Relaxed surfaces of CuNa3F6 (Ia-3)

Miller indices refer to the conventional cell with roughly a = 10.1 Å. A slab's termination, or an adsorbate's site, needn't be the most stable one. Unless it was free, the lattice is the bulk crystal's, which may come from another functional.

A (211) slab (12 Cu, 72 F and 36 Na atoms, net moment 11.2 μB), relaxed in r2SCAN+U with the first 45 atoms held:
120
Lattice="8.7362 0 0 0 14.2661 0 0 0 27.2094" pbc="T T F"
F 2.475 2.174 11.502
F 2.475 4.959 11.501
F 6.861 5.741 11.528
F 6.862 8.526 11.528
Na 4.601 5.635 11.563
Na 4.136 12.198 11.892
Na 4.601 1.783 12.056
Na 4.601 8.916 12.056
F 6.861 1.76 12.165
F 0.437 3.567 12.306
F 0.4 7.133 12.332
F 1.037 10.332 12.518
F 5.424 13.898 12.545
Na 7.513 10.415 12.592
Cu 7.28 0 12.757
Cu 7.28 7.133 12.757
Na 7.048 3.851 12.921
F 0.4 0.368 12.969
F 4.787 3.934 12.996
F 5.424 7.133 13.181
F 5.387 10.699 13.208
F 7.699 12.506 13.348
Na 1.224 5.35 13.458
Na 1.224 12.483 13.458
Na 1.689 2.068 13.622
F 7.698 5.74 13.985
F 7.699 8.526 13.985
Na 1.224 8.632 13.951
F 3.349 9.307 14.012
F 3.349 12.092 14.012
F 3.95 1.806 14.224
F 6.862 0.367 14.577
F 2.512 3.934 14.603
Na 4.601 13.981 14.652
Cu 4.368 3.567 14.816
Cu 4.368 10.7 14.816
F 6.224 3.199 15.028
Na 4.136 7.418 14.98
F 1.874 6.766 15.055
F 4.786 5.327 15.408
F 1.038 1.393 15.647
F 5.387 9.307 15.62
F 5.387 12.092 15.62
F 1.037 12.874 15.647
Na 7.513 12.768 15.681
F 3.936 1.442 7.413
F 4.173 13.025 7.377
F 4.096 9.089 7.975
Na 1.91 9.314 7.984
Na 1.852 1.569 8.104
Na 2.16 5.123 8.063
F 6.31 0.179 8.229
F 2.403 7.196 8.196
Na 4.745 3.177 8.493
F 4.381 5.487 8.511
F 6.327 10.737 8.544
Cu 4.468 0.059 8.638
Cu 4.309 7.366 8.586
F 6.175 7.436 8.709
Na 4.172 11.234 8.689
F 1.788 11.244 8.914
F 6.746 3.545 8.954
F 2.605 3.394 9.162
F 2.663 14.23 9.2
Na 7.054 12.604 9.311
Na 7.189 5.529 9.369
Na 7.403 9.21 9.525
F 0.634 5.005 9.718
F 0.49 2.17 9.849
F 4.809 1.436 9.907
Na 7.059 1.607 9.868
F 4.893 12.957 9.904
F 0.952 9.011 9.975
Na 1.648 6.968 10.524
F 3.892 7.419 10.479
F 8.319 11.128 10.521
Cu 1.477 3.547 10.702
Cu 1.429 10.756 10.693
F 3.275 10.302 10.85
Na 1.227 0.232 10.857
F 7.722 13.935 10.945
F 1.901 12.463 11.355
Na 7.104 5.092 16.113
Na 7.522 8.987 16.239
Na 7.232 1.614 16.289
F 1.098 8.959 16.252
F 3.3 0.035 16.356
F 3.339 10.768 16.419
F 3.911 3.18 16.596
Na 1.568 3.345 16.653
F 8.369 6.877 16.805
Cu 1.521 0.02 16.865
Cu 1.52 7.183 16.882
F 3.42 7.41 17.069
Na 1.252 11.043 17.098
F 1.806 5.396 17.417
F 7.797 11.11 17.373
F 8.487 0.106 17.547
F 8.003 3.33 17.469
Na 4.219 12.599 17.478
Na 4.03 5.251 17.579
Na 4.316 9.254 17.664
F 5.781 14.258 17.67
Na 4.23 1.491 17.923
F 1.97 1.442 18.109
F 1.987 12.947 18.116
F 6.229 5.578 18.38
F 6.381 8.684 18.388
F 1.367 7.766 18.627
Na 7.216 12.935 18.604
F 5.351 10.981 18.764
F 5.139 3.411 18.892
Na 0.05 1.915 18.999
Na 8.081 7.072 19.068
Cu 6.703 4.117 19.283
Cu 6.838 10.142 19.305
F 8.129 4.943 19.872
F 8.147 9.233 19.989
F 7.128 2.687 20.207
F 7.253 11.525 20.287

A (111) slab (16 Cu, 96 F and 48 Na atoms, net moment 16 μB), relaxed in r2SCAN+U:
160
Lattice="14.2661 0 0 7.133 12.3548 0 0 0 27.2675" pbc="T T F"
F 10.098 1.524 7.577
F 3.403 2.849 7.578
F 7.897 7.983 7.578
F 12.893 7.368 8.214
F 15.705 7.482 8.214
F 14.2 9.86 8.214
F 2.176 0.817 8.845
F 12.47 1.477 8.846
F 6.752 10.062 8.845
F 4.846 0.837 8.906
F 11.118 3.779 8.906
F 5.434 7.739 8.906
Na 15.944 5.384 8.982
Na 10.956 8.21 8.981
Na 15.898 11.115 8.982
Na 14.591 1.96 9.058
Na 8.667 11.094 9.058
Na 19.539 11.656 9.057
Cu 14.266 8.237 9.185
Cu 10.668 1.965 9.251
Cu 3.5 2.134 9.251
Cu 7.231 8.257 9.251
Na 6.745 1.87 9.48
Na 9.274 4.907 9.48
Na 12.423 5.477 9.528
Na 5.379 5.578 9.48
Na 17.577 8.021 9.528
Na 12.797 11.213 9.528
F 10.408 0.047 9.712
F 8.868 2.619 9.661
F 1.969 3.318 9.712
F 4.967 3.365 9.661
F 7.563 6.371 9.662
F 9.021 8.991 9.712
F 14.303 6.567 10.19
F 12.802 9.039 10.19
F 15.693 9.103 10.191
F 17.512 5.97 10.325
F 10.68 6.559 10.325
F 14.606 12.181 10.325
F 3.533 1.703 11.149
F 11.024 2.209 11.15
F 6.841 8.443 11.15
F 14.244 1.591 11.193
F 20.032 11.54 11.192
F 8.522 11.578 11.193
F 6.742 1.814 11.767
F 9.324 4.933 11.767
F 12.106 4.944 11.761
F 5.332 5.609 11.767
F 18.197 8.012 11.761
F 12.495 11.753 11.761
Na 8.912 2.735 11.914
Na 5.045 3.269 11.914
Na 7.441 6.351 11.914
Na 10.986 0.141 11.958
Na 1.762 2.77 11.959
Na 8.652 9.444 11.958
Cu 0 0 12.235
Cu 7.12 0.002 12.192
Cu 3.575 6.188 12.192
Cu 10.704 6.165 12.192
Na 12.724 2.903 12.409
Na 14.004 6.01 12.386
Na 16.325 9.123 12.386
Na 12.469 9.577 12.386
Na 19.656 9.568 12.409
Na 10.418 12.238 12.409
F 8.881 0.574 12.595
F 3.189 4.377 12.595
F 16.074 6.792 12.589
F 9.329 7.404 12.595
F 12.111 7.392 12.589
F 14.613 10.525 12.589
F 1.389 0.813 13.237
F 12.867 0.796 13.237
F 14.62 3.916 13.223
F 10.348 10.09 13.223
F 7.143 10.745 13.236
F 17.831 10.704 13.224
F 6.779 0.202 14.044
F 5.744 3.305 14.031
F 8.532 3.322 14.031
F 7.123 5.728 14.031
F 10.702 5.769 14.044
F 3.918 6.383 14.044
F 12.519 3.544 14.673
F 13.92 5.948 14.678
F 16.421 9.081 14.678
F 19.203 9.069 14.672
F 12.458 9.681 14.678
F 11.077 12.096 14.672
Na 8.675 1.215 14.859
Na 3.848 4.235 14.859
Na 8.876 6.905 14.859
Na 16.063 6.896 14.882
Na 12.207 7.351 14.882
Na 14.528 10.463 14.882
Cu 7.133 4.118 15.033
Cu 14.279 4.116 15.075
Cu 10.691 10.286 15.075
Cu 17.828 10.308 15.075
Na 5.371 1.348 15.309
Na 10.413 3.978 15.309
Na 5.614 7.029 15.309
Na 2.088 0.849 15.354
Na 12.487 1.383 15.354
Na 6.825 10.122 15.353
F 14.657 2.304 15.501
F 16.037 4.72 15.507
F 10.335 8.461 15.507
F 8.934 10.864 15.5
F 16.426 11.529 15.507
F 19.209 11.54 15.501
F 10.375 1.91 16.118
F 3.6 2.415 16.118
F 7.155 2.527 16.075
F 5.744 4.895 16.075
F 8.5 4.933 16.076
F 7.425 8.03 16.118
F 13.927 4.292 16.942
F 17.852 9.914 16.942
F 11.02 10.503 16.942
F 12.839 7.37 17.077
F 15.731 7.434 17.077
F 14.23 9.906 17.077
F 2.166 0.753 17.606
F 5.164 0.8 17.555
F 12.531 1.499 17.607
F 10.991 4.072 17.556
F 5.245 7.482 17.556
F 6.703 10.102 17.606
Na 15.736 5.26 17.74
Na 10.955 8.452 17.739
Na 16.109 10.996 17.739
Na 14.654 2.248 17.788
Na 8.887 10.895 17.788
Na 19.259 11.566 17.788
Cu 3.633 1.984 18.017
Cu 10.731 2.154 18.017
Cu 7.035 8.216 18.017
Cu 14.266 8.236 18.083
Na 6.808 2.158 18.21
Na 8.993 4.817 18.21
Na 5.599 5.379 18.21
Na 12.634 5.358 18.285
Na 17.576 8.263 18.286
Na 12.589 11.089 18.286
F 10.281 0.339 18.361
F 8.929 2.642 18.422
F 2.287 3.281 18.362
F 4.957 3.301 18.422
F 7.514 6.411 18.422
F 8.832 8.734 18.361
F 14.332 6.613 19.053
F 12.828 8.991 19.053
F 15.639 9.105 19.054
F 3.73 1.269 19.69
F 11.301 2.594 19.69
F 6.369 8.49 19.69

A (332) slab (20 Cu, 120 F and 60 Na atoms, net moment 16.1 μB), relaxed in r2SCAN+U with the first 82 atoms held:
200
Lattice="14.2661 0 0 0 16.7285 0 0 0 26.7969" pbc="T T F"
Na 7.418 0.882 11.242
F 3.566 12.832 11.25
F 5.741 7.813 11.287
F 8.526 7.812 11.287
F 0 12.812 11.291
F 9.307 16.206 11.301
F 12.092 16.206 11.301
Cu 3.567 0.76 11.499
Cu 10.7 0.76 11.499
F 9.307 2.043 11.697
F 12.092 2.043 11.698
F 3.567 5.418 11.749
F 7.133 5.437 11.707
F 1.392 10.436 11.711
F 12.873 10.437 11.711
Na 13.981 0.639 11.757
F 1.806 1.416 11.809
F 6.765 13.125 11.845
Na 5.065 14.569 11.779
F 10.332 4.791 11.859
Na 1.783 14.083 11.865
Na 8.916 14.083 11.865
F 13.899 7.376 12.214
F 3.199 15.769 12.228
F 5.373 10.75 12.266
Na 10.984 11.527 12.317
Na 12.768 14.326 12.294
Cu 0 11.406 12.575
Cu 7.133 11.406 12.575
Na 3.282 11.284 12.832
F 11.067 7.042 12.921
Na 1.499 8.486 12.855
F 8.893 12.062 12.883
F 0.367 15.436 12.935
F 3.934 1.292 13.29
F 12.46 4.667 13.341
Na 5.35 8.728 13.284
Na 12.483 8.728 13.284
F 7.501 9.686 13.304
F 7.133 0.646 13.442
F 10.699 0.665 13.4
Na 0.285 5.444 13.392
Na 9.201 8.243 13.37
F 1.393 12.375 13.438
F 12.874 12.375 13.438
F 2.174 4.04 13.451
F 4.959 4.04 13.452
Cu 3.567 5.323 13.65
Cu 10.7 5.323 13.65
F 2.174 6.605 13.848
F 4.959 6.605 13.848
Na 12.198 2.403 13.93
Na 6.848 5.201 13.907
F 0 10 13.858
F 10.7 9.98 13.899
F 5.74 14.999 13.862
F 8.526 14.999 13.862
F 13.898 0.959 13.996
Na 1.783 1.917 14.016
Na 8.916 1.917 14.016
F 8.939 5.978 13.959
F 3.199 9.353 14.01
Na 5.635 2.16 14.445
F 10.332 3.603 14.379
F 6.766 11.938 14.365
F 12.506 15.312 14.416
Na 3.851 16.089 14.468
Cu 0 15.968 14.725
Cu 7.133 15.968 14.725
Na 8.632 13.048 15.005
Na 10.415 15.847 14.983
F 1.76 16.624 15.034
F 7.5 3.27 15.086
F 3.934 11.605 15.072
F 11.067 5.854 15.44
Na 5.35 13.291 15.435
Na 12.483 13.291 15.435
F 5.327 9.229 15.491
Na 7.418 10.006 15.543
Na 2.068 12.805 15.52
F 0.368 14.249 15.454
F 3.566 5.228 15.551
F 5.166 0.886 7.431
F 1.795 1.377 7.652
F 14.028 14.904 8.291
Na 1.65 15.912 8.389
Na 3.933 2.232 8.512
F 11.026 14.401 8.548
F 1.973 3.503 8.902
F 2.148 11.563 8.92
F 12.356 12.173 8.888
Cu 0.949 2.076 9.025
Na 0.183 12.959 9.045
Na 12.401 16.098 9.032
Na 5.355 16.205 9.024
F 7.036 8.263 9.147
F 4.87 11.599 9.053
Na 9.228 15.712 9.156
F 0.043 0.591 9.263
F 4.747 14.105 9.334
Cu 3.484 12.754 9.418
Cu 10.739 12.831 9.362
F 8.476 5.909 9.528
F 13.925 8.431 9.527
F 9.019 13.33 9.493
F 2.14 14.044 9.473
F 10.685 0.798 9.588
F 5.69 5.897 9.579
F 10.746 8.571 9.599
Na 12.312 9.953 9.594
Na 6.779 13.013 9.616
F 3.136 0.255 9.721
Na 1.725 9.515 9.748
F 7.189 15.292 9.695
Na 8.81 9.44 9.768
F 12.523 6.143 10.029
F 10.361 11.196 9.977
Na 5.589 9.782 10.196
F 6.828 2.725 10.293
F 0.028 2.796 10.318
Cu 7.11 6.846 10.397
Na 3.909 7.056 10.379
Cu 14.159 6.845 10.473
F 1.676 7.312 10.482
Na 10.377 6.715 10.599
Na 8.581 3.969 10.671
F 3.928 2.481 10.773
F 3.571 9.19 10.785
F 7.492 10.92 10.775
Na 12.44 4.141 11.106
Na 5.397 4.168 11.098
F 0.328 5.167 11.149
F 5.29 0.112 11.181
Na 2.099 3.765 11.234
F 11.024 13.469 11.3
F 8.47 0.148 15.643
F 5.743 0.212 15.623
F 14.253 5.292 15.562
F 9.292 8.582 15.646
F 12.092 8.613 15.622
Cu 3.585 9.911 15.769
Cu 10.688 9.867 15.811
F 13.012 2.934 15.892
F 1.426 2.974 15.999
Na 13.92 9.92 15.991
F 9.312 11.165 16.01
F 3.547 14.501 15.951
F 7.125 14.558 16.029
Na 1.805 6.344 16.113
Na 5.03 6.777 16.089
F 12.065 11.188 16.052
F 6.929 5.564 16.217
Na 9.059 6.438 16.202
F 1.849 10.583 16.211
F 10.433 13.984 16.226
F 10.628 1.625 16.436
Na 11.018 3.802 16.529
F 13.945 16.519 16.5
Na 12.782 6.652 16.554
F 5.513 3.328 16.716
F 3.046 8.27 16.662
Cu 7.291 3.803 16.825
F 0.354 7.934 16.766
Cu 0.022 3.886 16.887
Na 1.621 1.152 17.278
Na 12.557 1.229 17.279
F 8.957 4.437 17.296
F 4.088 10.497 17.496
Na 5.403 1.192 17.642
Na 3.477 4.206 17.612
Na 9.231 0.595 17.652
F 12.81 4.755 17.707
F 10.715 9.702 17.698
Na 0.306 14.772 17.665
F 7.549 2.214 17.765
F 1.315 4.917 17.788
F 12.596 13.619 17.815
Cu 3.559 14.628 17.825
Cu 1.477 8.761 17.945
F 6.914 9.61 17.883
F 2.129 13.348 17.884
F 4.833 13.265 17.877
F 11.416 15.998 17.881
F 3.476 2.03 18.01
Cu 10.799 14.271 18.012
F 14.239 2.458 18.129
F 4.451 6.335 18.125
Na 6.959 14.441 18.245
F 2.246 15.871 18.15
F 0.175 10.188 18.309
Na 8.848 10.91 18.274
Na 12.24 11.277 18.293
F 4.951 15.765 18.269
Na 5.826 11.38 18.402
F 9.164 15.053 18.432
Na 4.773 8.467 18.463
Na 2.223 11.293 18.5
F 10.452 12.616 18.741
F 7.505 12.49 18.844
F 2.615 9.225 19.288

A (332) slab (20 Cu, 120 F and 60 Na atoms, net moment 16.2 μB), relaxed in r2SCAN+U with the first 82 atoms held:
200
Lattice="14.2661 0 0 0 16.7285 0 0 0 26.7969" pbc="T T F"
Na 7.418 0.882 11.242
F 3.566 12.832 11.25
F 5.741 7.813 11.287
F 8.526 7.812 11.287
F 0 12.812 11.291
F 9.307 16.206 11.301
F 12.092 16.206 11.301
Cu 3.567 0.76 11.499
Cu 10.7 0.76 11.499
F 9.307 2.043 11.697
F 12.092 2.043 11.698
F 3.567 5.418 11.749
F 7.133 5.437 11.707
F 1.392 10.436 11.711
F 12.873 10.437 11.711
Na 13.981 0.639 11.757
F 1.806 1.416 11.809
F 6.765 13.125 11.845
Na 5.065 14.569 11.779
F 10.332 4.791 11.859
Na 1.783 14.083 11.865
Na 8.916 14.083 11.865
F 13.899 7.376 12.214
F 3.199 15.769 12.228
F 5.373 10.75 12.266
Na 10.984 11.527 12.317
Na 12.768 14.326 12.294
Cu 0 11.406 12.575
Cu 7.133 11.406 12.575
Na 3.282 11.284 12.832
F 11.067 7.042 12.921
Na 1.499 8.486 12.855
F 8.893 12.062 12.883
F 0.367 15.436 12.935
F 3.934 1.292 13.29
F 12.46 4.667 13.341
Na 5.35 8.728 13.284
Na 12.483 8.728 13.284
F 7.501 9.686 13.304
F 7.133 0.646 13.442
F 10.699 0.665 13.4
Na 0.285 5.444 13.392
Na 9.201 8.243 13.37
F 1.393 12.375 13.438
F 12.874 12.375 13.438
F 2.174 4.04 13.451
F 4.959 4.04 13.452
Cu 3.567 5.323 13.65
Cu 10.7 5.323 13.65
F 2.174 6.605 13.848
F 4.959 6.605 13.848
Na 12.198 2.403 13.93
Na 6.848 5.201 13.907
F 0 10 13.858
F 10.7 9.98 13.899
F 5.74 14.999 13.862
F 8.526 14.999 13.862
F 13.898 0.959 13.996
Na 1.783 1.917 14.016
Na 8.916 1.917 14.016
F 8.939 5.978 13.959
F 3.199 9.353 14.01
Na 5.635 2.16 14.445
F 10.332 3.603 14.379
F 6.766 11.938 14.365
F 12.506 15.312 14.416
Na 3.851 16.089 14.468
Cu 0 15.968 14.725
Cu 7.133 15.968 14.725
Na 8.632 13.048 15.005
Na 10.415 15.847 14.983
F 1.76 16.624 15.034
F 7.5 3.27 15.086
F 3.934 11.605 15.072
F 11.067 5.854 15.44
Na 5.35 13.291 15.435
Na 12.483 13.291 15.435
F 5.327 9.229 15.491
Na 7.418 10.006 15.543
Na 2.068 12.805 15.52
F 0.368 14.249 15.454
F 3.566 5.228 15.551
F 4.957 0.757 7.353
F 1.766 1.38 7.65
F 14.033 14.904 8.278
Na 1.66 15.914 8.371
Na 3.903 2.207 8.494
F 11.03 14.399 8.547
F 1.96 3.499 8.905
F 2.147 11.564 8.921
F 12.358 12.174 8.89
Cu 0.935 2.074 9.032
Na 0.188 12.962 9.044
Na 12.406 16.096 9.033
Na 5.341 16.197 9.012
F 7.036 8.26 9.146
F 4.869 11.596 9.052
Na 9.235 15.713 9.156
F 0.038 0.584 9.278
F 4.752 14.099 9.341
Cu 3.486 12.753 9.418
Cu 10.741 12.83 9.36
F 8.477 5.908 9.528
F 13.926 8.431 9.527
F 9.021 13.331 9.491
F 2.143 14.047 9.47
F 10.687 0.796 9.587
F 5.69 5.895 9.579
F 10.747 8.569 9.588
Na 12.314 9.953 9.594
Na 6.78 13.015 9.614
F 3.124 0.254 9.725
Na 1.726 9.517 9.747
F 7.191 15.301 9.671
Na 8.809 9.438 9.768
F 12.524 6.144 10.031
F 10.36 11.195 9.973
Na 5.59 9.783 10.197
F 6.837 2.726 10.297
F 0.021 2.794 10.329
Cu 7.11 6.844 10.397
Na 3.91 7.055 10.378
Cu 14.16 6.845 10.473
F 1.678 7.313 10.482
Na 10.377 6.715 10.598
Na 8.582 3.97 10.675
F 3.929 2.479 10.762
F 3.572 9.189 10.787
F 7.493 10.921 10.775
Na 12.441 4.141 11.107
Na 5.399 4.163 11.096
F 0.33 5.168 11.148
F 5.29 0.11 11.172
Na 2.101 3.762 11.233
F 11.024 13.468 11.297
F 5.745 0.214 15.623
F 8.473 0.15 15.64
F 14.249 5.288 15.562
F 9.292 8.581 15.646
F 12.092 8.613 15.62
Cu 3.585 9.911 15.769
Cu 10.688 9.868 15.812
F 13.005 2.931 15.899
F 3.543 14.493 15.93
F 1.418 2.972 15.998
Na 13.919 9.922 15.99
F 9.312 11.164 16.011
F 7.129 14.559 16.029
Na 1.802 6.342 16.11
Na 5.03 6.78 16.088
F 12.065 11.188 16.05
F 6.927 5.564 16.217
Na 9.057 6.439 16.201
F 1.85 10.579 16.212
F 10.432 13.98 16.219
F 10.626 1.634 16.442
Na 11.015 3.808 16.531
F 13.942 16.518 16.5
Na 12.782 6.655 16.554
F 5.513 3.326 16.72
F 3.046 8.267 16.665
Cu 7.291 3.802 16.826
F 0.354 7.933 16.76
Cu 0.019 3.883 16.888
Na 1.619 1.143 17.274
Na 12.555 1.223 17.288
F 8.956 4.439 17.296
F 4.088 10.492 17.498
Na 5.401 1.182 17.645
Na 3.479 4.211 17.612
Na 9.227 0.586 17.652
F 12.811 4.755 17.708
F 10.718 9.702 17.698
Na 0.319 14.77 17.662
F 7.551 2.214 17.765
F 1.311 4.913 17.786
F 12.595 13.626 17.814
Cu 3.563 14.628 17.823
Cu 1.474 8.763 17.941
F 6.922 9.625 17.879
F 2.127 13.345 17.882
F 4.839 13.262 17.861
F 11.4 16.004 17.87
F 3.474 2.037 18.001
Cu 10.796 14.271 18.008
F 14.238 2.456 18.129
F 4.452 6.338 18.125
F 2.249 15.873 18.145
Na 6.946 14.435 18.246
F 0.172 10.186 18.307
Na 8.858 10.916 18.276
Na 12.243 11.282 18.291
F 4.962 15.764 18.277
Na 5.822 11.389 18.4
F 9.157 15.044 18.429
Na 4.752 8.47 18.471
Na 2.223 11.296 18.5
F 10.454 12.615 18.736
F 7.508 12.484 18.861
F 2.61 9.224 19.288

A (321) slab (16 Cu, 96 F and 48 Na atoms, net moment 14 μB), relaxed in r2SCAN+U with the first 60 atoms held:
160
Lattice="8.7362 0 0 -2.9121 21.7918 0 0 0 26.0769" pbc="T T F"
F 4.786 4.653 11.296
Na 7.048 5.307 11.346
F 6.261 10.08 11.279
Na 1.224 16.203 11.346
F 7.698 3.173 11.371
F -1.037 16.271 11.435
F 3.312 19.537 11.388
Na -1.224 21.341 11.454
Na 4.601 14.32 11.698
Cu 7.28 8.561 11.805
Cu 1.456 19.457 11.805
Na 1.224 2.802 11.913
F 6.861 0.851 12.175
F 6.862 13.949 12.239
Na 4.136 17.573 12.156
F -0.4 19.377 12.222
Na 4.601 0.919 12.264
F -0.437 7.042 12.332
Na -1.224 11.815 12.264
F 1.038 12.469 12.314
F 1.874 17.857 12.748
Na 1.689 6.553 12.802
F 2.475 1.082 12.922
F 2.512 4.349 12.876
F 3.949 6.51 12.905
F -0.437 9.777 12.858
Na 1.689 10.428 13.046
F 3.949 10.539 13.032
F 5.424 15.966 13.014
Cu 4.368 4.67 13.153
Cu -1.456 15.566 13.153
F 0.4 15.165 13.292
F 1.875 20.592 13.275
Na 4.136 20.703 13.261
F 4.787 2.829 13.402
F 6.224 4.991 13.431
F 6.261 8.257 13.384
F -2.475 21.354 13.449
Na 7.048 2.786 13.504
F 3.95 13.274 13.558
F 0.437 2.298 13.975
Na 4.136 8.42 14.042
F 4.786 18.662 13.992
Na -1.689 19.316 14.042
F 1.875 8.488 14.131
F 6.224 11.754 14.084
F -1.038 17.182 14.067
Na 1.689 13.558 14.15
Na 7.513 6.537 14.394
Cu 1.456 0.778 14.501
Cu 4.368 11.674 14.501
Na 1.224 16.811 14.609
F 1.038 6.166 14.935
Na 7.048 9.791 14.852
F 2.512 11.594 14.918
F -1.875 14.86 14.871
Na 1.689 4.032 14.96
F 3.95 4.686 15.01
Na 4.601 14.928 14.96
F -0.437 21.051 15.028
F -1.807 20.955 6.829
F 5.761 18.866 7.436
F 1.224 4.853 7.55
F 6.79 9.959 7.629
Cu -1.332 19.442 7.56
F 0.365 19.99 7.633
F 3.436 15.336 7.971
F 5.601 7.869 8.087
F -0.813 17.837 8.154
Na 1.396 18.096 8.177
F 1.159 7.392 8.256
Na 3.653 13.201 8.448
Na 0.914 3.013 8.508
Cu 5.349 9.526 8.52
Na 0.604 0.324 8.638
F 1.621 12.192 8.61
F 3.464 17.837 8.601
F 7.698 2.171 8.747
Na 7.688 7.293 8.686
F 2.597 1.558 8.812
F 3.437 5.671 8.756
Na -0.202 10.683 8.767
F 4.983 11.239 8.808
Na 4.404 0.279 8.939
Cu 1.587 5.74 9.127
Cu 4.33 16.333 9.211
Na 3.894 3.498 9.525
F 3.967 9.063 9.515
F 5.413 14.825 9.533
Na 4.627 19.582 9.462
F 3.989 21.694 9.529
F -0.232 5.586 9.654
F -1.943 20.163 9.663
Na 1.759 8.702 9.831
F 1.853 4.117 10.118
Na -1.2 14.415 10.133
F 5.38 1.919 10.236
F -0.423 8.919 10.205
F -0.477 12.245 10.198
F 1.026 14.327 10.207
F 5.407 17.486 10.21
F 1.069 18.289 10.341
Cu 7.235 1.544 10.446
Na -1.213 18.231 10.426
Na 4.244 6.69 10.534
Cu 1.398 12.511 10.46
F 3.257 12.887 10.627
F 0.336 1.113 10.678
F 2.061 6.796 10.689
F 6.283 7.394 10.728
F 1.852 10.674 10.712
F 3.35 15.987 10.739
F 1.035 21.014 10.828
Na 4.204 10.868 10.939
F 4.785 10.104 15.476
Na 1.592 20.372 15.521
F 2.417 1.981 15.624
F 2.577 18.155 15.581
F -0.388 8.176 15.743
Na 4.615 2.534 15.757
F 6.937 2.735 15.769
Na 6.968 12.884 15.838
F 2.586 15.206 15.756
F 3.861 20.388 15.752
Cu 1.467 7.775 15.852
Cu 4.373 18.591 15.867
F 3.303 7.329 15.963
F 4.74 12.819 15.975
F 5.051 16.788 15.995
F 0.393 0.386 16.081
Na -1.496 17.171 16.211
F 6.134 19.09 16.217
F 6.997 5.439 16.256
F -0.755 11.109 16.344
F 0.394 13.524 16.257
F 4.787 0.487 16.58
Na 6.913 0.648 16.74
Na 4.83 5.854 16.706
F 1.92 9.352 16.783
Na 1.303 11.413 16.777
F 0.252 16.044 16.827
F 0.068 18.87 16.799
F 0.48 3.986 16.894
Na -1.233 20.538 16.955
Na 4.052 9.019 17.247
Na 1.003 1.994 17.327
Cu 7.276 3.868 17.263
Cu 1.248 14.65 17.34
F 5.431 3.812 17.601
F 1.116 7.027 17.567
Na 7.57 7.164 17.635
Na 3.915 15.979 17.596
Na 1.693 17.866 17.649
F 3.919 18.304 17.721
F 5.513 7.62 17.819
F 2.115 13.274 18.019
F 7.736 2.267 18.204
Na 1.039 5.215 18.582
F 1.999 15.76 18.56
F 7.652 5.002 18.738
